Relaxed point defects in Al2Ge2O7 (C2/c)

Each is one defect in a periodic cell, named by the atoms that it adds and removes. Nearby atoms may have rearranged, and its site needn't be the most stable one. Unless it was free, the lattice is the bulk crystal's, which may come from another functional.

Al in place of one O atom (Al17Ge16O55, charge +3), loosely relaxed in r2SCAN+rVV10:
88
Lattice="-3.7121 0 -9.0862 7.1105 -7.7276 0.0064 -7.1105 -7.7276 -0.0064" pbc="T T T"
Al -1.49 -10.977 -8.929
Al -4.962 -7.093 -8.946
Al -1.311 -3.205 -8.904
O 0.223 -10.85 -8.389
O -3.225 -6.859 -8.362
O -2.471 -12.083 -8.078
O -6.796 -10.946 -8.12
O 1.253 -8.32 -8.05
O -5.993 -8.207 -8.129
O -5.618 -5.594 -7.968
O -1.999 -1.629 -7.998
O -2.038 -9.422 -7.931
O -2.411 -4.064 -7.831
O 1.537 -5.65 -7.735
Ge -2.585 -13.708 -7.46
Ge -6.057 -9.629 -7.178
Al 2.43 -7.23 -7.219
Ge -2.592 -5.686 -7.196
Ge 0.971 -9.939 -7.112
O -4.562 -2.936 -7.007
O -1.003 -6.384 -6.874
O -8.122 -6.512 -6.788
O -4.524 -10.359 -6.737
Ge -3.015 -2.205 -6.66
Ge -6.589 -5.743 -6.476
Ge -2.971 -9.604 -6.424
Ge 0.458 -5.651 -6.277
O 3.467 -8.314 -6.06
O 0.463 -11.852 -5.799
O -3.392 -13.429 -5.701
O -7.038 -9.398 -5.704
O 0.086 -9.392 -5.694
O -3.057 -8.066 -5.657
O -3.501 -5.5 -5.693
O 1.422 -7.03 -5.572
O -2.233 -10.81 -5.363
O -5.826 -6.892 -5.345
O 0.609 -4.282 -5.291
O -2.248 -3.027 -5.307
Al -0.562 -10.946 -4.698
Al -4.12 -7.054 -4.748
Al 3.119 -7.126 -4.7
Al -0.557 -3.152 -4.708
Al -3.1 -12.178 -4.441
Al -6.69 -8.23 -4.362
Al 0.49 -8.301 -4.331
Al -3.108 -4.421 -4.296
O -0.595 -7.069 -3.809
O -1.438 -12.242 -3.679
O -4.988 -8.359 -3.659
O 2.203 -8.316 -3.607
O -7.978 -7.314 -3.595
O -1.445 -4.413 -3.557
O -4.285 -3.331 -3.627
O -4.271 -11.236 -3.543
O -3.716 -5.962 -3.365
O -0.105 -2.085 -3.354
O -0.12 -9.805 -3.346
O 3.462 -6.019 -3.328
Ge -4.204 -9.7 -2.776
Ge -0.79 -13.56 -2.682
Ge -0.709 -5.784 -2.667
Ge 2.854 -9.672 -2.635
O 0.816 -12.93 -2.39
O -2.64 -9.058 -2.283
O 4.482 -9.097 -1.937
Ge -4.709 -5.766 -1.904
O 0.876 -5.441 -1.949
Ge -1.059 -9.701 -1.819
Ge 2.567 -5.792 -1.826
Ge -0.92 -2.112 -1.817
O -5.157 -9.871 -1.254
O -1.781 -13.822 -1.179
O 1.889 -9.774 -1.175
O -1.744 -6.038 -1.245
O -3.949 -4.429 -1.028
O -1.074 -11.192 -0.941
O -0.294 -8.339 -0.938
O -0.965 -3.552 -0.914
O -0.403 -0.681 -0.876
O 2.859 -7.3 -0.809
O -4.809 -7.078 -0.781
O 3.232 -4.544 -0.778
Al 4.714 -7.737 -0.679
Al -5.792 -8.404 -0.373
Al -2.296 -4.494 -0.263
Al 1.37 -8.245 -0.177
Al -2.16 -12.254 -0.081

Al in place of one O atom (Al17Ge16O55, charge +5), loosely relaxed in r2SCAN+rVV10:
88
Lattice="-3.7121 0 -9.0862 7.1105 -7.7276 0.0064 -7.1105 -7.7276 -0.0064" pbc="T T T"
Al 2.131 -7.147 -8.926
Al -1.626 -3.262 -8.941
Al -1.274 -10.897 -8.767
Al -4.978 -7.154 -8.84
O -3.326 -14.791 -8.202
Ge -1.849 -13.8 -8.212
O -2.526 -12.11 -8.192
O -7.031 -11.003 -8.237
O -6.2 -8.22 -8.187
O -2.755 -4.349 -8.216
Al -4.203 -11.703 -8.113
O -3.305 -7.146 -8.099
O 0.336 -10.912 -8.029
O 1.007 -8.097 -8.028
O 1.711 -5.361 -7.88
O -2.12 -1.727 -7.943
O -2.053 -9.506 -7.824
O -5.515 -5.61 -7.824
Ge -6.3 -9.664 -7.285
Ge -2.589 -5.759 -7.245
Ge 1.002 -9.556 -7.089
O -0.902 -6.311 -7.133
O -4.536 -10.357 -7.008
O -8.086 -6.209 -6.742
O -4.584 -2.443 -6.504
Ge 0.587 -5.801 -6.384
Ge -2.945 -1.816 -6.367
Ge -2.928 -9.704 -6.292
Ge -6.417 -5.772 -6.305
O -7.057 -9.49 -5.721
O -0.081 -9.511 -5.651
O -3.408 -5.679 -5.667
O -2.269 -11.18 -5.494
O 4.207 -8.015 -5.544
O -5.698 -7.169 -5.488
O 0.596 -4.323 -5.524
O 1.326 -7.103 -5.42
O -2.27 -3.129 -5.365
O 0.653 -12.187 -5.18
O -2.98 -8.395 -5.227
Al -0.562 -11.071 -4.663
Al -4.081 -7.169 -4.67
Al -0.547 -3.284 -4.701
Al 2.928 -7.395 -4.619
Al -6.683 -8.313 -4.356
Al -3.12 -4.465 -4.364
Al 0.302 -8.392 -4.287
Al -3.13 -12.078 -4.139
O -4.373 -10.975 -3.776
O 2.015 -8.599 -3.665
O -7.823 -7.148 -3.736
O -0.822 -7.318 -3.557
O 3.271 -5.944 -3.624
O -1.487 -4.509 -3.637
O -5.069 -8.253 -3.474
O -1.532 -12.155 -3.396
O -0.166 -2.095 -3.392
O -0.226 -9.934 -3.27
O -3.644 -6.06 -3.313
O -4.282 -3.71 -3.211
Ge -4.339 -9.65 -2.682
Ge -0.812 -5.837 -2.678
Ge -0.753 -13.576 -2.633
Ge 2.799 -9.785 -2.598
O 4.38 -9.048 -2.483
O 0.787 -5.128 -2.501
O 0.743 -12.912 -1.957
O -2.765 -9.276 -1.995
Ge 2.29 -5.825 -2.028
Ge -4.638 -5.489 -1.994
Ge -1.166 -1.928 -1.942
Ge -1.113 -9.743 -1.754
O -1.819 -13.752 -1.171
O -5.317 -9.814 -1.208
O 1.953 -9.864 -1.051
O 2.356 -7.266 -1.099
O -1.59 -5.965 -1.087
O 2.996 -4.471 -1.106
O -0.443 -0.573 -1.022
O -1.143 -3.291 -0.907
O -0.365 -8.47 -0.805
O -4.783 -6.948 -0.677
O -1.136 -11.191 -0.615
O -3.897 -4.584 -0.634
Al -2.571 -12.288 -0.329
Al -5.923 -8.383 -0.285
Al 1.322 -8.306 -0.136
Al -2.113 -4.439 -0.073

Al in place of one O atom (Al17Ge16O55, charge -1), loosely relaxed in r2SCAN+rVV10:
88
Lattice="-3.7121 0 -9.0862 7.1105 -7.7276 0.0064 -7.1105 -7.7276 -0.0064" pbc="T T T"
Al 2.218 -7.091 -8.953
Al -5.097 -7.173 -8.904
Al -1.47 -3.211 -8.946
Al -1.452 -10.883 -8.796
O -6.925 -10.863 -8.389
O -3.28 -14.781 -8.206
O 0.294 -10.782 -8.218
O -3.449 -6.983 -8.212
O -2.626 -4.244 -8.152
O -2.516 -12.049 -8.047
O -6.03 -8.309 -8.024
O 1.042 -7.949 -7.892
O -5.707 -5.594 -7.905
O 1.593 -5.503 -7.885
O -2.037 -1.679 -7.932
O -1.997 -9.388 -7.839
Ge -5.785 -9.877 -7.255
O -1.194 -6.662 -7.313
Ge -2.693 -5.707 -7.26
Ge -2.501 -13.553 -7.199
Ge 1.003 -9.588 -7.137
O -4.505 -2.452 -6.792
Ge 0.384 -6.342 -6.749
O -8.109 -6.485 -6.62
Ge -2.886 -1.834 -6.392
Al -5.108 -11.998 -6.31
Ge -3.176 -9.32 -6.306
Ge -6.501 -5.798 -6.328
O 0.225 -4.7 -5.951
O -3.706 -13.231 -5.873
O -6.856 -9.567 -5.737
O 0.036 -9.435 -5.675
O -3.483 -5.487 -5.696
O 0.487 -12.005 -5.513
O 4.097 -8.068 -5.515
O 1.243 -7.11 -5.402
O -5.661 -7.023 -5.367
O -2.13 -3.105 -5.417
O -2.361 -10.776 -5.348
O -2.598 -7.956 -5.275
Al -0.348 -3.349 -4.822
O -5.002 -11.412 -4.683
Al -0.69 -10.968 -4.739
Al 2.929 -7.066 -4.726
Al -3.973 -7.117 -4.617
Al -6.526 -8.408 -4.368
Al -3.057 -4.36 -4.352
Al 0.393 -8.365 -4.255
Al -3.353 -11.876 -4.203
O -1.574 -12.282 -3.686
O -1.365 -4.532 -3.715
O -4.867 -8.44 -3.626
O 2.095 -8.345 -3.605
O -7.682 -7.312 -3.572
O -4.173 -3.294 -3.57
O -0.241 -9.868 -3.354
O -0.635 -7.266 -3.437
O 3.276 -5.873 -3.417
O -0.146 -2.161 -3.406
O -3.685 -5.879 -3.329
Ge -0.728 -13.53 -2.743
Ge -4.042 -9.84 -2.705
Ge 2.857 -9.601 -2.589
Ge -0.744 -5.775 -2.614
O 0.841 -12.83 -2.332
O 4.444 -8.948 -2.187
O 0.824 -5.113 -2.177
O -2.69 -8.819 -2.004
Ge 2.38 -5.855 -1.869
Ge -4.682 -5.699 -1.862
Ge -1.076 -1.944 -1.924
Ge -1.141 -9.61 -1.823
O -1.651 -13.709 -1.197
O -5.204 -9.815 -1.229
O 1.877 -9.831 -1.131
O -1.721 -5.962 -1.142
O -1.09 -11.129 -0.984
O 2.433 -7.323 -0.988
O -1.152 -3.407 -1.015
O -0.337 -8.365 -0.861
O -4.694 -7.106 -0.874
O 3.136 -4.581 -0.926
O -3.957 -4.423 -0.853
O -0.376 -0.688 -0.855
Al -2.315 -12.127 -0.273
Al -5.747 -8.332 -0.263
Al -2.28 -4.421 -0.176
Al 1.284 -8.279 -0.086

Al in place of one O atom (Al17Ge16O55, charge -3), loosely relaxed in r2SCAN+rVV10:
88
Lattice="-3.7121 0 -9.0862 7.1105 -7.7276 0.0064 -7.1105 -7.7276 -0.0064" pbc="T T T"
Al -6.041 -12.078 -9.064
Al -5.055 -7.371 -8.946
Al 2.107 -7.087 -8.822
Al -1.554 -3.245 -8.811
O -4.705 -11.06 -8.618
O 0.411 -11.01 -8.291
O -1.93 -9.785 -8.327
O 1.005 -8.317 -8.276
O -2.666 -4.509 -8.259
Al -3.084 -11.195 -8.229
O -6.249 -8.371 -8.195
O -3.408 -7.307 -8.122
O -3.395 -14.765 -8
O -5.653 -5.738 -7.951
O -7.123 -11.021 -7.945
O 1.297 -5.703 -7.869
O -2.192 -1.713 -7.854
Ge 0.991 -9.695 -7.236
Ge -2.717 -5.918 -7.244
Ge -2.667 -13.304 -7.122
Ge -6.048 -9.749 -7.038
O -8.253 -6.475 -6.76
O -1.14 -6.488 -6.71
O -4.549 -2.54 -6.735
Ge -6.642 -5.841 -6.466
Ge 0.434 -5.821 -6.335
Ge -2.955 -1.938 -6.275
Ge -3.415 -9.718 -6.226
O -0.018 -9.47 -5.799
O 0.431 -12.036 -5.661
O -7.432 -9.403 -5.665
O -3.63 -5.659 -5.724
O -3.559 -13.366 -5.524
O 1.304 -7.147 -5.537
O -2.233 -3.385 -5.538
O -5.922 -7.064 -5.395
O -3.169 -8.272 -5.267
O 0.543 -4.404 -5.35
O -2.343 -10.908 -5.235
O 3.966 -8.449 -5.024
Al -0.632 -10.991 -4.753
Al 2.903 -7.058 -4.654
Al -0.616 -3.257 -4.712
Al -4.264 -7.097 -4.608
Al 0.313 -8.357 -4.385
Al -3.18 -4.53 -4.359
Al -6.844 -8.334 -4.345
Al -3.163 -12.172 -4.194
O -4.292 -3.264 -3.901
O -0.77 -7.123 -3.834
O -1.459 -12.322 -3.638
O 1.943 -8.172 -3.555
O -1.528 -4.468 -3.569
O -4.301 -11.046 -3.477
O -0.268 -9.814 -3.459
O -5.211 -8.309 -3.529
O -8.03 -7.363 -3.514
O -3.795 -5.931 -3.321
O -0.145 -2.182 -3.318
O 3.391 -5.993 -3.215
Ge 2.98 -9.517 -3.026
Ge -0.733 -13.595 -2.661
O 0.922 -13.061 -2.73
Ge -0.717 -5.815 -2.732
Ge -4.28 -9.53 -2.616
O 0.883 -5.162 -2.403
O -2.736 -8.761 -2.341
O 4.469 -9.187 -2.116
Ge -1.344 -9.931 -1.885
Ge 2.404 -5.753 -1.759
Ge -0.974 -1.919 -1.78
Ge -4.731 -5.535 -1.73
O 2.032 -9.715 -1.55
O -3.376 -4.33 -1.357
O -1.514 -13.539 -1.054
O -5.164 -9.722 -1.059
O -1.421 -6.045 -1.125
O -0.412 -8.527 -0.996
O 3.18 -4.429 -0.872
O -0.298 -0.52 -0.898
O -4.698 -7.013 -0.804
O -0.811 -3.328 -0.789
O 2.342 -7.135 -0.741
O 1.546 -12.103 -0.389
Al 2.794 -10.809 -0.393
Al 1.263 -8.454 -0.355
Al -1.968 -4.513 -0.216
Al -5.765 -8.174 -0.07

Al in place of one O atom (Al17Ge16O55, charge +2, atomic moments summing to 0.8 μB), loosely relaxed in r2SCAN+rVV10:
88
Lattice="-3.7121 0 -9.0862 7.1105 -7.7276 0.0064 -7.1105 -7.7276 -0.0064" pbc="T T T"
Al 2.156 -7.145 -8.956
Al -1.657 -3.286 -8.994
Al -5.015 -7.165 -8.862
Al -1.381 -11 -8.839
O -3.298 -14.761 -8.279
O -7.13 -11.032 -8.262
O -2.784 -4.384 -8.277
O -6.157 -8.275 -8.176
O -2.639 -12.108 -8.053
O 0.263 -10.92 -8.105
O -3.346 -7.148 -8.109
O 1.038 -8.082 -8.036
O -2.158 -1.75 -8.001
O -5.418 -13.024 -7.858
O -2.014 -9.515 -7.867
O -5.542 -5.602 -7.879
Al -4.297 -11.454 -7.828
Ge -6.2 -9.771 -7.295
Ge -2.614 -5.768 -7.27
Ge 0.973 -9.584 -7.161
Ge -2.515 -13.707 -7.113
O -0.924 -6.288 -7.109
O -7.991 -6.428 -6.884
O -4.586 -2.535 -6.72
Ge -6.43 -5.786 -6.354
Ge 0.57 -5.727 -6.412
Ge -2.992 -1.862 -6.444
Ge -2.997 -9.747 -6.317
O -3.559 -13.245 -5.751
O -7.081 -9.452 -5.758
O 4.106 -8.015 -5.688
O -3.414 -5.634 -5.69
O 0.071 -9.477 -5.629
O -5.676 -7.13 -5.491
O 0.58 -4.255 -5.533
O -2.089 -11.041 -5.421
O -2.91 -8.301 -5.37
O 1.269 -7.014 -5.421
O -2.263 -3.136 -5.449
O 0.626 -12.17 -5.28
Al -4.04 -7.154 -4.703
Al 2.951 -7.102 -4.743
Al -0.585 -3.224 -4.746
Al -0.483 -11.01 -4.637
Al -6.656 -8.311 -4.401
Al -3.181 -4.417 -4.363
Al -3.084 -12.179 -4.313
Al 0.37 -8.307 -4.299
O -4.296 -11.039 -3.829
O -7.796 -7.156 -3.737
O -1.505 -4.49 -3.667
O -5.008 -8.349 -3.597
O 2.07 -8.345 -3.641
O -0.846 -7.3 -3.592
O -4.303 -3.369 -3.559
O -1.487 -12.157 -3.416
O 3.389 -5.989 -3.401
O -3.77 -5.945 -3.362
O -0.204 -2.077 -3.41
O -0.134 -9.886 -3.253
Ge -4.318 -9.724 -2.715
Ge -0.815 -5.818 -2.705
Ge -0.726 -13.564 -2.636
Ge 2.811 -9.639 -2.646
O 0.815 -5.206 -2.481
O 4.397 -8.958 -2.303
O 0.8 -12.947 -2.011
O -2.73 -9.359 -2.049
Ge 2.34 -5.873 -1.961
Ge -1.142 -1.919 -1.913
Ge -1.07 -9.754 -1.754
Ge -4.655 -5.818 -1.824
O -5.351 -9.875 -1.274
O -1.773 -13.718 -1.152
O 1.918 -9.866 -1.116
O -1.633 -5.983 -1.135
O 3.027 -4.486 -1.086
O -4.589 -7.301 -0.954
O -0.381 -0.582 -1.002
O 2.388 -7.25 -0.939
O -1.152 -3.336 -0.945
O -0.354 -8.428 -0.849
O -3.924 -4.55 -0.798
O -1.083 -11.119 -0.529
Al -2.519 -12.233 -0.307
Al -5.807 -8.329 -0.291
Al 1.316 -8.34 -0.114
Al -2.209 -4.454 -0.143

Al in place of one O atom (Al17Ge16O55, charge +4, atomic moments summing to 0.7 μB), loosely relaxed in r2SCAN+rVV10:
88
Lattice="-3.7121 0 -9.0862 7.1105 -7.7276 0.0064 -7.1105 -7.7276 -0.0064" pbc="T T T"
Al -1.503 -10.967 -8.963
Al -4.953 -7.102 -8.946
Al -1.284 -3.215 -8.905
O 0.19 -10.902 -8.368
O -3.215 -6.852 -8.357
O -2.554 -12.056 -8.119
O -6.778 -10.973 -8.105
O 1.175 -8.365 -8.078
O -5.998 -8.207 -8.128
O -5.594 -5.594 -7.963
O -1.976 -1.621 -8.019
O -2.043 -9.431 -7.944
O -2.414 -4.029 -7.807
O 1.594 -5.672 -7.728
Ge -2.47 -13.579 -7.329
Ge -6.052 -9.63 -7.174
Al 2.28 -7.299 -7.2
Ge -2.588 -5.674 -7.196
Ge 0.928 -9.989 -7.095
O -4.58 -2.918 -6.968
O -0.972 -6.34 -6.933
O -4.518 -10.349 -6.722
O -8.069 -6.497 -6.725
Ge -3.001 -2.233 -6.706
Ge -2.961 -9.598 -6.424
Ge -6.506 -5.732 -6.448
Ge 0.462 -5.611 -6.277
O 3.494 -8.241 -6.197
O 0.468 -11.838 -5.795
O -3.389 -13.418 -5.727
O -7.035 -9.389 -5.702
O 0.059 -9.387 -5.691
O -3.476 -5.507 -5.679
O -3.012 -8.075 -5.627
O 1.406 -7.022 -5.573
O -2.226 -10.839 -5.391
O -5.787 -6.898 -5.326
O 0.613 -4.258 -5.282
O -2.27 -2.977 -5.285
Al -0.566 -10.945 -4.681
Al -4.082 -7.068 -4.722
Al 3.118 -7.143 -4.729
Al -0.566 -3.131 -4.702
Al -3.099 -12.171 -4.428
Al -6.678 -8.233 -4.351
Al 0.471 -8.305 -4.324
Al -3.109 -4.419 -4.285
O -0.589 -7.05 -3.812
O -1.444 -12.247 -3.676
O 2.223 -8.353 -3.676
O -4.279 -11.243 -3.552
O -4.978 -8.353 -3.632
O -7.981 -7.316 -3.609
O -1.448 -4.396 -3.552
O -4.314 -3.371 -3.611
O 3.442 -6.017 -3.368
O -0.122 -9.801 -3.339
O -3.702 -5.978 -3.335
O -0.093 -2.082 -3.34
Ge -4.184 -9.71 -2.788
Ge -0.791 -13.57 -2.686
Ge 2.852 -9.688 -2.659
Ge -0.714 -5.773 -2.663
O 0.814 -12.927 -2.432
O -2.634 -9.061 -2.27
O 4.479 -9.112 -1.959
Ge -4.733 -5.772 -1.9
O 0.871 -5.421 -1.946
Ge -1.052 -9.704 -1.807
Ge 2.561 -5.781 -1.849
Ge -0.929 -2.127 -1.814
O -5.133 -9.894 -1.267
O -1.78 -13.838 -1.182
O 1.89 -9.762 -1.194
O -1.749 -6.043 -1.241
O -3.971 -4.443 -1.018
O -1.06 -11.2 -0.939
O -0.29 -8.337 -0.935
O 2.847 -7.299 -0.852
O -0.978 -3.554 -0.892
O -0.408 -0.7 -0.853
O 3.242 -4.558 -0.778
Al 4.685 -7.752 -0.711
O -4.941 -6.997 -0.672
Al -5.782 -8.455 -0.423
Al -2.309 -4.511 -0.267
Al 1.374 -8.237 -0.185
Al -2.142 -12.27 -0.087

Al in place of one O atom (Al17Ge16O55, charge -2, atomic moments summing to 0.8 μB), loosely relaxed in r2SCAN+rVV10:
88
Lattice="-3.7121 0 -9.0862 7.1105 -7.7276 0.0064 -7.1105 -7.7276 -0.0064" pbc="T T T"
Al -5.045 -7.344 -8.94
Al 2.101 -7.105 -8.855
Al -1.585 -3.25 -8.838
O -4.787 -11.055 -8.426
O 1.021 -8.361 -8.297
O -2.677 -4.513 -8.269
Al -3.134 -11.339 -8.237
O 0.349 -11.026 -8.244
O -2.114 -9.856 -8.214
O -6.191 -8.396 -8.172
O -3.418 -7.308 -8.067
O -3.408 -14.796 -8.012
O -7.158 -11.046 -7.969
O -5.666 -5.743 -7.952
O 1.262 -5.743 -7.909
O -2.211 -1.729 -7.875
Ge -6.023 -9.838 -7.155
Ge 0.988 -9.711 -7.222
Ge -2.704 -5.9 -7.23
Ge -2.656 -13.38 -7.117
O -8.235 -6.525 -6.758
O -1.14 -6.511 -6.707
O -4.574 -2.631 -6.735
Ge -6.635 -5.853 -6.454
Ge 0.442 -5.854 -6.349
Ge -3.009 -1.953 -6.312
Ge -3.454 -9.618 -6.132
O -0.025 -9.467 -5.793
O -7.164 -9.469 -5.677
O -3.596 -5.614 -5.704
O 0.397 -12.054 -5.649
O -3.575 -13.38 -5.542
O 1.307 -7.173 -5.539
O -2.189 -3.314 -5.517
O -2.365 -10.938 -5.387
O -5.856 -7.066 -5.417
O 0.581 -4.415 -5.398
O -3.072 -8.219 -5.173
O 3.981 -8.404 -5.139
Al -0.663 -10.977 -4.783
Al 2.907 -7.086 -4.664
Al -0.55 -3.257 -4.72
Al -4.227 -7.045 -4.587
Al 0.318 -8.361 -4.372
Al -6.786 -8.314 -4.345
Al -3.139 -4.484 -4.343
Al -3.205 -12.171 -4.239
O -0.739 -7.116 -3.808
O -4.264 -3.241 -3.848
O -1.511 -12.26 -3.64
O -4.306 -10.975 -3.589
O -8.016 -7.304 -3.617
O -1.487 -4.449 -3.576
O -0.293 -9.823 -3.461
O -5.172 -8.267 -3.507
O 1.957 -8.209 -3.549
O -3.743 -5.903 -3.302
O -0.159 -2.141 -3.333
O 3.36 -5.988 -3.235
Ge 2.977 -9.518 -2.934
O 0.938 -13.09 -2.798
Ge -0.744 -13.562 -2.713
Ge -0.703 -5.8 -2.721
Ge -4.274 -9.526 -2.615
O 0.885 -5.121 -2.382
O -2.712 -8.831 -2.277
O 4.497 -9.043 -2.187
Ge -1.291 -9.952 -1.852
Ge 2.392 -5.764 -1.76
Ge -4.736 -5.546 -1.758
Ge -0.998 -1.9 -1.797
O 2.09 -9.669 -1.414
O -3.419 -4.328 -1.317
O -1.48 -13.509 -1.074
O -5.184 -9.73 -1.081
O -1.42 -6.03 -1.12
O -0.399 -8.524 -0.969
O 3.183 -4.418 -0.912
O -0.301 -0.498 -0.942
O -4.706 -7.003 -0.796
O -0.875 -3.293 -0.783
O 2.311 -7.112 -0.696
O 1.446 -12.103 -0.465
Al 2.73 -10.864 -0.314
Al 1.243 -8.438 -0.265
Al -1.997 -4.507 -0.207
Al -5.782 -8.184 -0.094
Al -2.343 -12.1 -0.005

Ge in place of one O atom (Al16Ge17O55, charge +2), loosely relaxed in r2SCAN+rVV10:
88
Lattice="-3.7121 0 -9.0862 7.1105 -7.7276 0.0064 -7.1105 -7.7276 -0.0064" pbc="T T T"
Al 2.19 -7.156 -8.958
Al -5.098 -7.055 -8.975
Al -1.535 -10.953 -8.861
Al -1.279 -3.199 -8.827
O -6.262 -8.126 -8.256
O -6.644 -10.865 -8.158
O 0.191 -10.775 -8.245
O -3.476 -7.045 -8.185
O -3.332 -14.866 -8.122
O -2.598 -12.123 -8.073
O -2.362 -4.372 -8.144
O -2.221 -9.471 -7.906
O 0.97 -7.956 -7.901
O 1.541 -5.555 -7.855
O -5.673 -5.527 -7.949
O -1.955 -1.717 -7.882
Ge -5.787 -9.461 -7.263
Ge -2.502 -13.608 -7.197
Ge 0.956 -9.611 -7.172
Ge -2.674 -5.785 -7.236
O -4.528 -2.476 -6.942
O -1.248 -6.757 -6.824
O -8.096 -6.523 -6.681
Ge 0.416 -6.427 -6.667
Ge -5.039 -11.944 -6.427
Ge -3.247 -9.555 -6.434
Ge -6.52 -5.766 -6.406
Ge -2.943 -1.899 -6.41
O -3.58 -13.349 -5.71
O -6.768 -9.624 -5.723
O -0.004 -9.424 -5.703
O -3.557 -5.559 -5.713
O 0.436 -4.732 -5.688
O 0.473 -12.012 -5.538
O -2.39 -10.896 -5.476
O -5.765 -7.082 -5.477
O -2.168 -3.219 -5.512
O -3.021 -8.226 -5.354
O 4.135 -8.22 -5.406
O 1.353 -7.195 -5.396
Al -0.671 -10.938 -4.786
Al -0.497 -3.358 -4.82
Al -4.127 -7.087 -4.676
Al 2.994 -7.189 -4.614
Al -6.693 -8.349 -4.385
Al -3.107 -4.426 -4.364
Al -3.154 -12.166 -4.278
Al 0.418 -8.369 -4.258
O -4.448 -11.101 -3.747
O -1.417 -4.527 -3.703
O -1.506 -12.198 -3.617
O -5.075 -8.316 -3.555
O -0.739 -7.258 -3.616
O -7.838 -7.25 -3.647
O -4.198 -3.291 -3.648
O 2.068 -8.332 -3.489
O -0.181 -9.885 -3.381
O -3.724 -5.93 -3.356
O -0.23 -2.139 -3.447
O 3.363 -5.96 -3.326
Ge -0.694 -13.524 -2.725
Ge -4.332 -9.693 -2.712
Ge -0.729 -5.813 -2.686
Ge 2.853 -9.657 -2.597
O 0.872 -12.849 -2.349
O -2.705 -9.189 -2.327
O 0.857 -5.169 -2.261
O 4.407 -8.974 -2.122
Ge -1.088 -9.673 -1.869
Ge -4.676 -5.762 -1.861
Ge -1.108 -1.959 -1.908
Ge 2.434 -5.772 -1.792
O -1.582 -13.684 -1.159
O -1.74 -5.922 -1.224
O -5.171 -9.853 -1.148
O 1.853 -9.799 -1.136
O -0.412 -8.298 -0.97
O -1.102 -3.388 -0.961
O -0.947 -11.071 -0.858
O -4.706 -7.164 -0.867
O -3.988 -4.435 -0.894
O 3.282 -4.427 -0.948
O -0.357 -0.688 -0.887
O 2.436 -7.152 -0.76
Al -2.175 -12.135 -0.268
Al -5.767 -8.35 -0.19
Al 1.227 -8.274 -0.17
Al -2.306 -4.378 -0.219

Ge in place of one O atom (Al16Ge17O55, charge +4), loosely relaxed in r2SCAN+rVV10:
88
Lattice="-3.7121 0 -9.0862 7.1105 -7.7276 0.0064 -7.1105 -7.7276 -0.0064" pbc="T T T"
Al -1.461 -10.987 -8.907
Al -5.055 -7.109 -8.942
Al 2.163 -7.102 -8.876
O -7.049 -10.97 -8.266
O 0.247 -10.818 -8.233
O -6.157 -8.236 -8.244
O -3.42 -7.096 -8.175
O -2.65 -4.337 -8.189
O -3.306 -14.808 -8.147
O -2.567 -12.046 -8.077
O -2.021 -9.451 -7.89
O 0.956 -7.922 -7.896
O -5.643 -5.587 -7.945
O 1.551 -5.464 -7.853
O -1.867 -1.592 -7.817
Ge -7.12 -9.375 -7.498
Ge 0.956 -9.55 -7.25
Ge -2.527 -13.523 -7.204
Ge -2.705 -5.779 -7.249
O -4.546 -2.428 -6.924
O -1.168 -6.534 -6.753
O -8.104 -6.424 -6.654
Ge 0.492 -6.099 -6.552
Ge -6.482 -5.741 -6.394
Ge -2.997 -1.872 -6.342
Ge -4.891 -11.419 -6.227
Ge -2.039 -9.375 -6.145
O -0.149 -9.316 -5.775
O -3.607 -13.175 -5.742
O -6.971 -9.569 -5.747
O -3.58 -5.602 -5.72
O 0.585 -4.484 -5.609
O 0.697 -11.973 -5.524
O 4.147 -8.122 -5.463
O -2.205 -3.22 -5.523
O -3.144 -8.337 -5.43
O -5.811 -7.07 -5.433
O 1.314 -7.112 -5.371
O -2.051 -10.965 -5.346
Al -4.142 -7.121 -4.709
Al 2.973 -7.13 -4.674
Al -0.565 -3.349 -4.74
Al -0.428 -11.172 -4.52
Al -6.708 -8.336 -4.378
Al -3.167 -4.464 -4.364
Al -3.029 -12.217 -4.242
Al 0.421 -8.322 -4.232
O -4.38 -11.105 -3.929
O -1.465 -4.561 -3.709
O -4.247 -3.274 -3.707
O -5.078 -8.35 -3.59
O -7.884 -7.352 -3.566
O -0.833 -7.303 -3.646
O -1.41 -12.315 -3.515
O 2.081 -8.314 -3.517
O -3.738 -5.968 -3.37
O 3.445 -6.009 -3.368
O -0.187 -2.164 -3.42
O -0.104 -9.882 -3.344
Ge -4.344 -9.734 -2.785
Ge -0.764 -5.858 -2.704
Ge -0.68 -13.664 -2.599
Ge 2.831 -9.669 -2.611
O -2.702 -9.283 -2.424
O 0.879 -5.282 -2.385
O 0.882 -12.949 -2.261
O 4.392 -9.022 -2.133
Ge 2.433 -5.951 -1.899
Ge -1.109 -1.951 -1.897
Ge -1.099 -9.697 -1.842
Ge -4.624 -5.814 -1.838
O -5.247 -9.877 -1.217
O 1.823 -9.849 -1.152
O -1.696 -5.96 -1.201
O -1.66 -13.725 -1.121
O 3.202 -4.547 -1.084
O -0.402 -8.319 -0.977
O -1.047 -3.398 -0.967
O -4.617 -7.243 -0.872
O -3.921 -4.467 -0.911
O -0.388 -0.669 -0.858
O -1.072 -11.078 -0.818
O 2.453 -7.245 -0.781
Al -2.279 -12.167 -0.254
Al -5.811 -8.307 -0.243
Al 1.229 -8.323 -0.163
Al -2.234 -4.416 -0.218
Al 2.18 -3.472 -0.055
